Relaxed structures from a DFT study of Al(C2H5)3 adsorbed on Al-terminated θ-CuAl2(001) precovered with 4.1 C2H5 per nm²

They can include metastable forms and reference structures, such as a clean host or a free molecule. Learned potentials proposed many of the starting structures, and made any amorphous part.

A slab (Al65C18Cu24H45), relaxed in rev-vdW-DF2 with the first 48 atoms held:
152
Lattice="12.0884 0 0 0 12.0884 0 0 0 27.5" pbc="T T F"
Al 3.979 0.957 6
Al 10.023 0.957 6
Al 0.957 2.065 6
Al 7.001 2.065 6
Al 5.088 3.979 6
Al 11.132 3.979 6
Al 2.065 5.088 6
Al 8.11 5.088 6
Al 3.979 7.001 6
Al 10.023 7.001 6
Al 0.957 8.11 6
Al 7.001 8.11 6
Al 5.088 10.023 6
Al 11.132 10.023 6
Al 2.065 11.132 6
Al 8.11 11.132 6
Cu 0 0 7.218
Cu 6.044 0 7.218
Cu 3.022 3.022 7.218
Cu 9.066 3.022 7.218
Cu 0 6.044 7.218
Cu 6.044 6.044 7.218
Cu 3.022 9.066 7.218
Cu 9.066 9.066 7.218
Al 2.065 0.957 8.435
Al 8.11 0.957 8.435
Al 5.088 2.065 8.435
Al 11.132 2.065 8.435
Al 0.957 3.979 8.435
Al 7.001 3.979 8.435
Al 3.979 5.088 8.435
Al 10.023 5.088 8.435
Al 2.065 7.001 8.435
Al 8.11 7.001 8.435
Al 5.088 8.11 8.435
Al 11.132 8.11 8.435
Al 0.957 10.023 8.435
Al 7.001 10.023 8.435
Al 3.979 11.132 8.435
Al 10.023 11.132 8.435
Cu 0 0 9.653
Cu 6.044 0 9.653
Cu 3.022 3.022 9.653
Cu 9.066 3.022 9.653
Cu 0 6.044 9.653
Cu 6.044 6.044 9.653
Cu 3.022 9.066 9.653
Cu 9.066 9.066 9.653
Al 8.146 5.17 10.728
Al 9.998 0.937 10.783
Al 3.974 0.964 10.809
Al 6.992 2.083 10.826
Al 11.19 3.969 10.782
Al 2.047 5.063 10.848
Al 3.964 7.013 10.811
Al 0.904 8.129 10.775
Al 7.007 8.07 10.813
Al 5.072 10.003 10.822
Al 11.089 10.033 10.782
Al 2.052 11.154 10.76
Al 1.014 2.051 10.864
Al 5.034 4.046 10.905
Al 10.057 7.068 10.855
Al 8.088 11.117 10.853
Cu 0.013 0.03 12.112
Cu 9.092 3.06 12.09
Cu 12.066 6.06 12.134
Cu 2.953 9.082 12.09
Cu 2.997 3.063 12.222
Cu 5.945 6.13 12.198
Cu 9.021 9.015 12.192
Cu 6.086 12.068 12.308
Al 5.178 2.17 13.026
Al 11.266 2.257 12.954
Al 7.033 4.061 13.011
Al 9.812 5.29 12.959
Al 2.194 6.843 12.963
Al 6.751 9.743 12.973
Al 0.711 9.865 12.982
Al 9.947 11.2 13.042
Al 3.633 11.357 12.985
Al 8.22 1.135 13.353
Al 1.08 4.199 13.544
Al 1.788 1.213 13.607
Al 7.824 7.153 13.601
Al 10.916 7.931 13.575
Al 4.685 8.009 13.611
Al 4.138 4.972 13.658
Al 6.434 0.052 15.019
H 8.162 2.584 15.286
H 2.049 8.964 15.287
H 4.226 1.432 15.368
H 10.831 4.869 15.435
H 10.289 1.229 15.453
C 8.112 1.5 15.5
C 0.908 4.574 15.525
C 4.189 8.565 15.509
H 4.455 9.64 15.516
H 6.71 9.605 15.549
H 8.271 10.395 15.528
C 1.438 1.216 15.6
H 3.642 3.519 15.648
H 5.366 3.79 15.579
C 4.398 4.319 15.563
C 7.621 7.001 15.605
C 11.047 7.772 15.581
H 7.175 4.855 15.679
H 1.2 5.623 15.689
H 0.008 7.461 15.731
H 0.461 11.362 15.704
H 0.52 1.787 15.799
H 6.613 7.346 15.877
H 2.415 7.357 15.94
H 11.235 9.935 15.901
C 7.231 10.519 15.879
C 4.836 0.753 15.989
H 8.876 5.24 15.988
H 10.429 6.948 15.963
C 2.736 8.411 15.95
H 2.2 11.287 16.008
C 9.433 1.025 16.119
H 2.252 1.763 16.103
H 11.304 3.284 16.058
H 1.627 3.96 16.087
C 11.582 4.349 16.057
H 8.319 7.711 16.074
H 4.199 11.943 16.103
C 7.847 5.592 16.157
H 4.857 8.092 16.245
C 1.299 11.898 16.177
H 7.338 1.49 16.296
H 9.438 12.032 16.316
C 10.768 9.053 16.368
H 9.691 9.26 16.432
C 4.304 5.235 16.783
H 5.064 6.028 16.764
H 3.321 5.718 16.862
H 2.567 8.792 16.974
H 9.634 1.545 17.072
H 11.454 4.726 17.087
H 7.653 5.532 17.243
H 5.643 2.323 17.307
H 1.106 11.905 17.264
C 5.047 1.397 17.367
H 11.152 8.997 17.402
C 7.182 10.552 17.417
H 4.457 4.664 17.716
H 4.085 1.675 17.834
H 6.142 10.552 17.78
H 7.678 11.441 17.838
H 7.677 9.668 17.854
H 5.561 0.72 18.065

A slab (Al65C18Cu24H45), relaxed in rev-vdW-DF2 with the first 48 atoms held:
152
Lattice="12.0884 0 0 0 12.0884 0 0 0 27.5" pbc="T T F"
Al 3.979 0.957 6
Al 10.023 0.957 6
Al 0.957 2.065 6
Al 7.001 2.065 6
Al 5.088 3.979 6
Al 11.132 3.979 6
Al 2.065 5.088 6
Al 8.11 5.088 6
Al 3.979 7.001 6
Al 10.023 7.001 6
Al 0.957 8.11 6
Al 7.001 8.11 6
Al 5.088 10.023 6
Al 11.132 10.023 6
Al 2.065 11.132 6
Al 8.11 11.132 6
Cu 0 0 7.218
Cu 6.044 0 7.218
Cu 3.022 3.022 7.218
Cu 9.066 3.022 7.218
Cu 0 6.044 7.218
Cu 6.044 6.044 7.218
Cu 3.022 9.066 7.218
Cu 9.066 9.066 7.218
Al 2.065 0.957 8.435
Al 8.11 0.957 8.435
Al 5.088 2.065 8.435
Al 11.132 2.065 8.435
Al 0.957 3.979 8.435
Al 7.001 3.979 8.435
Al 3.979 5.088 8.435
Al 10.023 5.088 8.435
Al 2.065 7.001 8.435
Al 8.11 7.001 8.435
Al 5.088 8.11 8.435
Al 11.132 8.11 8.435
Al 0.957 10.023 8.435
Al 7.001 10.023 8.435
Al 3.979 11.132 8.435
Al 10.023 11.132 8.435
Cu 0 0 9.653
Cu 6.044 0 9.653
Cu 3.022 3.022 9.653
Cu 9.066 3.022 9.653
Cu 0 6.044 9.653
Cu 6.044 6.044 9.653
Cu 3.022 9.066 9.653
Cu 9.066 9.066 9.653
Al 0.903 2.154 10.701
Al 5.15 3.928 10.745
Al 9.995 0.965 10.775
Al 0.936 8.109 10.809
Al 7.025 8.086 10.801
Al 5.118 9.972 10.783
Al 11.122 10.017 10.817
Al 8.1 11.146 10.77
Al 2.084 11.152 10.783
Al 4.014 0.993 10.869
Al 7.067 2.018 10.861
Al 11.064 4.044 10.858
Al 2.055 5.085 10.858
Al 8.124 5.096 10.905
Al 3.998 7.017 10.861
Al 10 6.973 10.885
Cu 3.053 3.033 12.105
Cu 3.014 9.065 12.137
Cu 9.063 9.069 12.117
Cu 12.06 12.035 12.11
Cu 6.045 0.045 12.157
Cu 9.085 3.021 12.201
Cu 12.071 6.006 12.201
Cu 6.074 6.07 12.151
Al 2.053 0.96 12.945
Al 11.43 2.14 12.962
Al 6.761 3.773 13.013
Al 4.023 5.088 13.041
Al 2.133 6.951 13.042
Al 11.269 8.267 13.017
Al 6.856 9.962 13.003
Al 3.923 11.169 12.988
Al 9.774 11.369 12.954
Al 7.736 7.401 13.415
Al 1.102 10.195 13.37
Al 7.832 1.203 13.596
Al 4.83 1.851 13.591
Al 1.331 4.141 13.603
Al 10.592 4.553 13.621
Al 4.89 8.023 13.572
H 1.943 11.306 15.121
C 8.073 6.959 15.328
H 7.207 4.941 15.438
H 3.554 8.987 15.426
C 4.19 1.539 15.494
H 3.092 1.669 15.477
H 3.963 4.453 15.493
H 9.133 6.694 15.46
C 4.446 8.341 15.531
H 9.516 10.307 15.505
C 7.989 0.933 15.588
C 1.773 4.158 15.582
C 10.322 4.449 15.614
H 0.434 6.749 15.628
Al 11.88 9.232 15.563
H 4.108 11.443 15.621
H 0.332 11.741 15.639
H 9.06 0.705 15.724
H 10.246 2.264 15.706
C 1.06 10.909 15.661
H 9.253 4.625 15.791
H 7.95 7.933 15.83
H 7.486 12.053 15.773
H 1.718 3.091 15.86
H 6.095 6.22 15.913
H 6.084 9.771 15.907
C 7.152 5.915 15.958
H 4.085 7.416 16.004
H 4.565 2.381 16.099
H 0.934 4.649 16.097
C 3.078 4.756 16.092
H 10.856 5.281 16.102
H 3.035 5.852 16.07
H 5.606 0.044 16.242
C 4.527 0.218 16.175
H 11.793 2.932 16.23
C 10.711 3.105 16.241
C 0.636 7.589 16.317
H 1.734 7.717 16.304
C 10.136 9.865 16.309
H 8.05 2.95 16.424
C 5.475 9.02 16.442
C 7.553 1.988 16.604
H 6.473 2.177 16.567
H 9.596 8.949 16.607
H 6.17 8.29 16.877
H 7.399 5.722 17.017
H 3.301 4.452 17.131
H 2.384 9.931 17.121
C 1.55 10.646 17.106
H 4.121 0.16 17.2
H 10.379 3.039 17.292
H 4.991 9.544 17.284
H 10.74 11.756 17.276
C 10.182 10.832 17.503
H 7.799 1.683 17.637
H 1.897 11.584 17.57
C 0.172 7.209 17.733
H 11.166 7.083 17.783
H 0.761 10.243 17.759
H 9.17 11.143 17.813
H 0.622 6.262 18.079
H 10.66 10.372 18.382
H 0.439 7.98 18.472

A slab (Al65C18Cu24H45), relaxed in rev-vdW-DF2 with the first 48 atoms held:
152
Lattice="12.0884 0 0 0 12.0884 0 0 0 27.5" pbc="T T F"
Al 3.979 0.957 6
Al 10.023 0.957 6
Al 0.957 2.065 6
Al 7.001 2.065 6
Al 5.088 3.979 6
Al 11.132 3.979 6
Al 2.065 5.088 6
Al 8.11 5.088 6
Al 3.979 7.001 6
Al 10.023 7.001 6
Al 0.957 8.11 6
Al 7.001 8.11 6
Al 5.088 10.023 6
Al 11.132 10.023 6
Al 2.065 11.132 6
Al 8.11 11.132 6
Cu 0 0 7.218
Cu 6.044 0 7.218
Cu 3.022 3.022 7.218
Cu 9.066 3.022 7.218
Cu 0 6.044 7.218
Cu 6.044 6.044 7.218
Cu 3.022 9.066 7.218
Cu 9.066 9.066 7.218
Al 2.065 0.957 8.435
Al 8.11 0.957 8.435
Al 5.088 2.065 8.435
Al 11.132 2.065 8.435
Al 0.957 3.979 8.435
Al 7.001 3.979 8.435
Al 3.979 5.088 8.435
Al 10.023 5.088 8.435
Al 2.065 7.001 8.435
Al 8.11 7.001 8.435
Al 5.088 8.11 8.435
Al 11.132 8.11 8.435
Al 0.957 10.023 8.435
Al 7.001 10.023 8.435
Al 3.979 11.132 8.435
Al 10.023 11.132 8.435
Cu 0 0 9.653
Cu 6.044 0 9.653
Cu 3.022 3.022 9.653
Cu 9.066 3.022 9.653
Cu 0 6.044 9.653
Cu 6.044 6.044 9.653
Cu 3.022 9.066 9.653
Cu 9.066 9.066 9.653
Al 9.988 0.925 10.753
Al 3.97 0.961 10.793
Al 0.939 2.079 10.828
Al 5.131 3.967 10.756
Al 2.07 5.138 10.79
Al 8.114 5.096 10.811
Al 3.953 7.032 10.817
Al 10.05 7.015 10.805
Al 6.981 8.155 10.764
Al 5.083 10.049 10.823
Al 2.046 11.124 10.786
Al 7.028 2.057 10.863
Al 11.089 4.026 10.872
Al 11.189 9.986 10.861
Al 8.08 11.114 10.851
Al 0.966 8.102 10.972
Cu 0.035 0.006 12.123
Cu 3.004 2.996 12.094
Cu 6.047 6.08 12.067
Cu 9.107 9.076 12.134
Cu 8.995 3.132 12.178
Cu 12.069 6.089 12.195
Cu 2.986 9.089 12.163
Cu 6.089 0.03 12.268
Al 8.219 6.852 12.938
Al 11.111 2.091 13.004
Al 5.234 2.354 12.983
Al 0.93 3.964 13.021
Al 3.911 5.168 12.956
Al 5.185 8.227 13.012
Al 9.938 11.279 12.992
Al 3.809 11.383 12.952
Al 8.173 1.132 13.331
Al 7.102 9.986 13.303
Al 1.88 1.226 13.544
Al 2.018 7.07 13.457
Al 10.713 7.735 13.516
Al 1.319 10.447 13.47
Al 7.042 4.307 13.553
Al 10.235 4.844 13.604
Al 6.317 12.044 14.825
H 7.818 2.484 15.216
H 8.295 9.861 15.223
C 7.815 1.419 15.51
C 1.693 1.639 15.518
H 2.043 3.8 15.466
C 6.88 4.855 15.516
H 6.976 5.957 15.515
C 2.189 6.98 15.472
H 4.364 7.211 15.524
C 10.887 7.737 15.516
C 7.318 10.287 15.523
C 1.056 10.355 15.46
H 10.955 10.463 15.539
H 9.999 1.349 15.634
C 10.199 4.516 15.6
H 4.685 4.798 15.585
H 0.617 1.703 15.745
H 9.55 3.633 15.705
H 2.208 5.899 15.698
H 11.342 6.75 15.677
H 6.395 8.318 15.73
H 4.172 0.93 15.789
H 3.484 2.85 15.793
H 11.652 8.456 15.818
H 3.473 8.718 15.81
H 1.198 9.316 15.782
H 11.766 12.008 15.804
H 1.918 10.904 15.877
C 2.405 2.898 15.992
H 9.607 5.357 15.99
H 1.307 7.376 15.993
H 8.746 7.449 15.98
C 3.462 7.633 16.004
C 11.841 10.933 16.004
H 4.172 11.281 15.96
C 4.805 0.088 16.104
H 2.065 0.77 16.082
H 7.715 4.487 16.128
H 11.913 3.344 16.245
H 5.472 3.358 16.25
C 5.56 4.454 16.166
H 7.67 11.061 16.238
C 9.12 1.104 16.254
H 6.991 1.448 16.254
H 0.123 5.083 16.301
C 6.513 9.246 16.308
C 9.659 7.894 16.411
H 9.224 0.043 16.524
C 11.443 4.311 16.458
H 9.444 8.954 16.609
H 5.504 9.601 16.554
H 2.271 3.088 17.073
H 3.59 7.489 17.092
H 11.74 10.793 17.096
H 9.202 1.694 17.182
H 5.449 4.872 17.183
H 7.019 8.983 17.252
H 9.815 7.415 17.394
H 11.196 4.321 17.535
C 5.153 0.243 17.593
H 5.662 1.199 17.799
H 5.811 11.527 17.96
H 4.247 0.231 18.223

A slab (Al65C18Cu24H45), relaxed in rev-vdW-DF2 with the first 48 atoms held:
152
Lattice="12.0884 0 0 0 12.0884 0 0 0 27.5" pbc="T T F"
Al 3.979 0.957 6
Al 10.023 0.957 6
Al 0.957 2.065 6
Al 7.001 2.065 6
Al 5.088 3.979 6
Al 11.132 3.979 6
Al 2.065 5.088 6
Al 8.11 5.088 6
Al 3.979 7.001 6
Al 10.023 7.001 6
Al 0.957 8.11 6
Al 7.001 8.11 6
Al 5.088 10.023 6
Al 11.132 10.023 6
Al 2.065 11.132 6
Al 8.11 11.132 6
Cu 0 0 7.218
Cu 6.044 0 7.218
Cu 3.022 3.022 7.218
Cu 9.066 3.022 7.218
Cu 0 6.044 7.218
Cu 6.044 6.044 7.218
Cu 3.022 9.066 7.218
Cu 9.066 9.066 7.218
Al 2.065 0.957 8.435
Al 8.11 0.957 8.435
Al 5.088 2.065 8.435
Al 11.132 2.065 8.435
Al 0.957 3.979 8.435
Al 7.001 3.979 8.435
Al 3.979 5.088 8.435
Al 10.023 5.088 8.435
Al 2.065 7.001 8.435
Al 8.11 7.001 8.435
Al 5.088 8.11 8.435
Al 11.132 8.11 8.435
Al 0.957 10.023 8.435
Al 7.001 10.023 8.435
Al 3.979 11.132 8.435
Al 10.023 11.132 8.435
Cu 0 0 9.653
Cu 6.044 0 9.653
Cu 3.022 3.022 9.653
Cu 9.066 3.022 9.653
Cu 0 6.044 9.653
Cu 6.044 6.044 9.653
Cu 3.022 9.066 9.653
Cu 9.066 9.066 9.653
Al 9.984 0.882 10.706
Al 2.093 11.164 10.717
Al 4.012 0.995 10.829
Al 7.012 2.047 10.832
Al 0.971 2.074 10.827
Al 5.115 3.993 10.768
Al 2.078 5.14 10.762
Al 8.119 5.074 10.801
Al 3.977 7.033 10.794
Al 10.054 7.021 10.821
Al 0.962 8.068 10.841
Al 6.988 8.162 10.784
Al 11.135 10.017 10.826
Al 8.066 11.07 10.842
Al 11.091 4.014 10.875
Al 5.071 10.075 10.856
Cu 3.043 3.047 12.122
Cu 6.066 6.08 12.099
Cu 3.004 9.073 12.143
Cu 0.089 12.069 12.116
Cu 8.988 3.039 12.175
Cu 12.006 6.1 12.23
Cu 9.143 9.088 12.19
Cu 6.046 0.019 12.32
Al 8.329 6.814 12.902
Al 8.433 0.713 12.978
Al 11.147 2.046 12.955
Al 5.331 2.426 13.019
Al 0.939 3.992 13.006
Al 3.83 5.3 12.982
Al 5.211 8.264 13.025
Al 0.799 9.807 12.97
Al 3.61 11.408 12.987
Al 7.177 10.02 13.417
Al 1.859 7.166 13.548
Al 1.828 1.299 13.623
Al 10.22 4.76 13.61
Al 10.388 10.976 13.576
Al 7.165 4.357 13.659
Al 10.919 7.968 13.747
Al 6.334 12.047 15.001
H 7.969 2.055 15.233
H 8.507 9.874 15.349
H 1.011 11.027 15.342
H 9.043 7.876 15.408
H 3.856 0.219 15.548
H 10.375 3.037 15.498
C 10.477 4.14 15.537
H 5.152 5.982 15.515
C 10.929 11.252 15.515
H 10.941 0.27 15.588
C 1.739 1.667 15.616
H 2.66 3.667 15.598
C 7.075 4.929 15.61
H 10.05 6.481 15.605
C 1.913 7.24 15.563
C 10.093 7.58 15.588
C 7.458 10.155 15.554
H 4.285 10.612 15.645
H 0.572 4.279 15.655
H 7.694 5.833 15.744
H 3.948 8.027 15.714
H 6.722 8.089 15.652
C 7.31 1.471 15.901
H 0.716 1.984 15.879
H 3.794 2.357 15.92
H 2.142 6.207 15.883
H 2.685 9.254 15.901
C 4.627 11.622 15.935
H 5.023 4.292 16.033
H 0.913 7.467 15.961
H 0.189 9.595 15.98
C 0.179 10.693 15.99
H 1.901 0.712 16.14
H 6.47 2.159 16.125
C 2.761 2.694 16.108
H 9.608 4.483 16.122
C 5.652 5.193 16.104
C 2.943 8.21 16.134
H 7.543 4.143 16.222
H 10.122 10.923 16.188
C 11.766 4.522 16.256
C 6.754 8.998 16.275
H 7.63 10.969 16.29
H 11.816 5.599 16.46
H 5.717 9.243 16.534
H 8.976 0.566 17.01
C 10.48 8.047 16.997
H 0.435 11.017 17.016
H 10.349 9.128 17.136
C 8.071 1.163 17.199
H 2.672 2.885 17.193
H 11.882 3.996 17.22
H 5.633 5.523 17.158
H 3.035 8.129 17.232
H 7.284 8.735 17.207
H 11.522 7.809 17.259
C 4.669 11.747 17.467
H 8.402 2.089 17.701
H 9.844 7.545 17.747
H 4.921 0.685 17.777
H 7.453 0.608 17.923
H 5.415 11.077 17.924
H 3.694 11.501 17.923

A slab (Al65C18Cu24H45), relaxed in rev-vdW-DF2 with the first 48 atoms held:
152
Lattice="12.0884 0 0 0 12.0884 0 0 0 27.5" pbc="T T F"
Al 3.979 0.957 6
Al 10.023 0.957 6
Al 0.957 2.065 6
Al 7.001 2.065 6
Al 5.088 3.979 6
Al 11.132 3.979 6
Al 2.065 5.088 6
Al 8.11 5.088 6
Al 3.979 7.001 6
Al 10.023 7.001 6
Al 0.957 8.11 6
Al 7.001 8.11 6
Al 5.088 10.023 6
Al 11.132 10.023 6
Al 2.065 11.132 6
Al 8.11 11.132 6
Cu 0 0 7.218
Cu 6.044 0 7.218
Cu 3.022 3.022 7.218
Cu 9.066 3.022 7.218
Cu 0 6.044 7.218
Cu 6.044 6.044 7.218
Cu 3.022 9.066 7.218
Cu 9.066 9.066 7.218
Al 2.065 0.957 8.435
Al 8.11 0.957 8.435
Al 5.088 2.065 8.435
Al 11.132 2.065 8.435
Al 0.957 3.979 8.435
Al 7.001 3.979 8.435
Al 3.979 5.088 8.435
Al 10.023 5.088 8.435
Al 2.065 7.001 8.435
Al 8.11 7.001 8.435
Al 5.088 8.11 8.435
Al 11.132 8.11 8.435
Al 0.957 10.023 8.435
Al 7.001 10.023 8.435
Al 3.979 11.132 8.435
Al 10.023 11.132 8.435
Cu 0 0 9.653
Cu 6.044 0 9.653
Cu 3.022 3.022 9.653
Cu 9.066 3.022 9.653
Cu 0 6.044 9.653
Cu 6.044 6.044 9.653
Cu 3.022 9.066 9.653
Cu 9.066 9.066 9.653
Al 3.954 0.917 10.74
Al 8.127 5.14 10.743
Al 10.035 0.974 10.823
Al 7.025 2.067 10.841
Al 5.075 4.001 10.823
Al 11.158 4.013 10.849
Al 3.909 6.972 10.836
Al 10.026 7.004 10.776
Al 0.989 8.096 10.831
Al 11.149 10.013 10.813
Al 2.053 11.12 10.799
Al 8.152 11.161 10.767
Al 0.976 2.101 10.852
Al 2.052 5.085 10.935
Al 6.995 8.087 10.876
Al 5.06 10.048 10.873
Cu 0.023 0.027 12.134
Cu 6.106 0.003 12.102
Cu 9.082 3.025 12.114
Cu 9.047 9.027 12.113
Cu 3.036 3.06 12.163
Cu 0.032 6.069 12.172
Cu 5.976 6.055 12.153
Cu 2.983 9.153 12.199
Al 2.32 0.753 12.974
Al 5.159 2.04 12.987
Al 11.249 2.221 13.004
Al 7.062 4.001 13.027
Al 9.814 5.311 13.003
Al 5.104 8.191 13.028
Al 7.022 10.02 13.042
Al 9.864 11.259 13.018
Al 11.139 8.226 13.053
Al 1.074 4.083 13.443
Al 0.899 10.185 13.37
Al 7.97 1.15 13.499
Al 1.684 7.445 13.488
Al 4.433 4.626 13.585
Al 7.877 7.174 13.581
Al 4.314 11.006 13.582
H 1.916 10.09 15.237
H 9.372 9.429 15.443
C 7.748 1.362 15.494
C 1.001 4.02 15.454
C 2.043 7.336 15.463
H 4.233 7.363 15.52
Al 11.258 11.217 15.517
H 4.804 0.245 15.628
H 10.622 1.641 15.607
H 10.91 4.167 15.587
C 4.501 4.587 15.601
C 7.578 7.259 15.577
C 4.683 11.235 15.561
H 1.69 11.783 15.608
H 1.054 2.94 15.68
H 7.301 3.495 15.675
H 3.499 8.954 15.727
H 6.81 10.689 15.665
C 1.197 10.8 15.7
H 6.736 1.015 15.756
H 1.921 6.293 15.776
H 6.55 6.896 15.756
H 8.439 0.624 15.938
H 5.185 2.53 15.89
H 3.421 2.694 15.889
H 9.017 3.106 15.87
H 1.889 4.459 15.926
H 5.476 5.021 15.884
H 11.747 5.7 15.87
H 1.199 7.877 15.925
H 7.584 8.311 15.901
C 11.811 4.614 16.044
H 3.742 5.26 16.025
C 3.371 7.891 15.968
C 8.001 2.744 16.087
H 8.604 5.391 16.098
H 3.763 11.024 16.126
C 4.356 3.185 16.201
H 10.831 8.799 16.185
C 10.156 9.678 16.176
C 5.867 10.535 16.224
C 11.178 0.97 16.289
H 0.132 1.336 16.251
H 9.602 6.837 16.291
H 5.711 9.448 16.288
C 8.578 6.448 16.404
H 11.731 4.449 17.133
H 3.481 7.787 17.063
H 7.871 2.768 17.184
C 1.15 10.39 17.194
H 6.051 10.905 17.248
H 4.362 3.208 17.305
H 0.704 9.396 17.341
H 8.335 6.468 17.481
C 9.517 9.868 17.56
H 2.165 10.368 17.627
H 8.794 10.698 17.559
C 10.643 1.158 17.719
H 9.595 0.841 17.816
H 0.566 11.108 17.791
H 8.971 8.965 17.883
H 10.692 2.215 18.033
H 10.264 10.092 18.338
H 11.221 0.577 18.454

A slab (Al65C18Cu24H45), relaxed in rev-vdW-DF2 with the first 48 atoms held:
152
Lattice="12.0884 0 0 0 12.0884 0 0 0 27.5" pbc="T T F"
Al 3.979 0.957 6
Al 10.023 0.957 6
Al 0.957 2.065 6
Al 7.001 2.065 6
Al 5.088 3.979 6
Al 11.132 3.979 6
Al 2.065 5.088 6
Al 8.11 5.088 6
Al 3.979 7.001 6
Al 10.023 7.001 6
Al 0.957 8.11 6
Al 7.001 8.11 6
Al 5.088 10.023 6
Al 11.132 10.023 6
Al 2.065 11.132 6
Al 8.11 11.132 6
Cu 0 0 7.218
Cu 6.044 0 7.218
Cu 3.022 3.022 7.218
Cu 9.066 3.022 7.218
Cu 0 6.044 7.218
Cu 6.044 6.044 7.218
Cu 3.022 9.066 7.218
Cu 9.066 9.066 7.218
Al 2.065 0.957 8.435
Al 8.11 0.957 8.435
Al 5.088 2.065 8.435
Al 11.132 2.065 8.435
Al 0.957 3.979 8.435
Al 7.001 3.979 8.435
Al 3.979 5.088 8.435
Al 10.023 5.088 8.435
Al 2.065 7.001 8.435
Al 8.11 7.001 8.435
Al 5.088 8.11 8.435
Al 11.132 8.11 8.435
Al 0.957 10.023 8.435
Al 7.001 10.023 8.435
Al 3.979 11.132 8.435
Al 10.023 11.132 8.435
Cu 0 0 9.653
Cu 6.044 0 9.653
Cu 3.022 3.022 9.653
Cu 9.066 3.022 9.653
Cu 0 6.044 9.653
Cu 6.044 6.044 9.653
Cu 3.022 9.066 9.653
Cu 9.066 9.066 9.653
Al 9.979 0.947 10.742
Al 0.898 2.099 10.75
Al 5.127 3.943 10.77
Al 11.062 4.019 10.844
Al 2.116 5.137 10.762
Al 0.93 8.132 10.764
Al 7.035 8.074 10.814
Al 5.124 9.979 10.754
Al 11.115 10.023 10.821
Al 8.091 11.138 10.803
Al 3.998 0.944 10.854
Al 7.041 2.037 10.87
Al 8.108 5.118 10.898
Al 4.025 7.037 10.892
Al 9.998 7.001 10.893
Al 2.058 11.102 10.856
Cu 3.063 2.981 12.094
Cu 12.039 6.019 12.131
Cu 3.023 9.051 12.127
Cu 0.001 12.017 12.121
Cu 6.07 0.059 12.175
Cu 9.034 3.071 12.19
Cu 6.041 6.071 12.163
Cu 9.064 9.081 12.155
Al 2.085 0.897 12.993
Al 6.743 3.817 13.029
Al 0.991 3.859 12.979
Al 11.354 8.316 13.019
Al 6.785 9.931 13.014
Al 3.984 11.119 13.041
Al 9.794 11.384 12.983
Al 11.122 1.955 13.072
Al 3.925 5.066 13.085
Al 2.048 6.948 13.05
Al 7.699 7.412 13.456
Al 7.883 1.234 13.594
Al 4.82 1.872 13.584
Al 10.525 4.581 13.582
Al 4.828 7.958 13.566
Al 1.198 10.179 13.57
C 7.99 7.021 15.385
H 2.186 1.401 15.53
C 4.371 1.684 15.546
H 8.324 5.978 15.5
C 4.365 7.879 15.529
C 7.885 1.162 15.633
C 10.665 4.879 15.56
H 0.755 5.154 15.625
H 3.264 7.826 15.608
C 1.307 10.414 15.57
H 9.91 8.048 15.717
H 7.256 11.16 15.732
H 9.017 11.389 15.746
H 2.704 3.086 15.752
H 10.41 5.928 15.764
H 6.973 7.041 15.811
H 11.954 12.053 15.797
H 4.628 0.656 15.864
H 8.727 1.811 15.94
H 4.527 10.032 15.917
H 11.232 10.436 15.924
H 2.195 11.004 15.854
H 6.938 1.604 15.992
C 2.959 2.043 16.002
H 4.739 6.93 15.951
H 1.468 9.399 15.979
H 5.08 2.35 16.066
H 0.223 3.509 16.052
H 9.898 4.263 16.06
C 12.052 4.576 16.138
H 8.492 9.013 16.134
C 8.065 11.808 16.114
C 8.896 7.989 16.151
C 0.041 11.03 16.174
H 6.013 4.415 16.328
C 4.885 9.073 16.334
H 5.986 9.118 16.337
H 2.829 1.922 17.093
H 10.577 1.686 17.151
H 0.023 4.841 17.208
H 9.009 7.695 17.209
H 8.072 11.697 17.21
H 0.09 11.095 17.274
H 8.261 4.51 17.439
C 6.089 4.653 17.405
H 4.555 9.043 17.387
H 6.001 5.749 17.494
H 5.636 11.537 17.72
H 5.2 4.22 17.892
C 7.398 4.118 18.005
C 10.557 1.984 18.214
H 10.602 3.084 18.237
Al 7.547 2.167 18.339
H 5.01 1.786 18.453
H 11.495 1.613 18.661
C 5.697 11.841 18.776
H 9.31 0.354 18.941
C 5.873 1.271 18.911
C 9.305 1.458 18.93
H 7.526 4.547 19.022
H 6.539 11.285 19.22
H 4.777 11.478 19.266
H 5.816 1.545 19.986
H 9.359 1.743 20.001
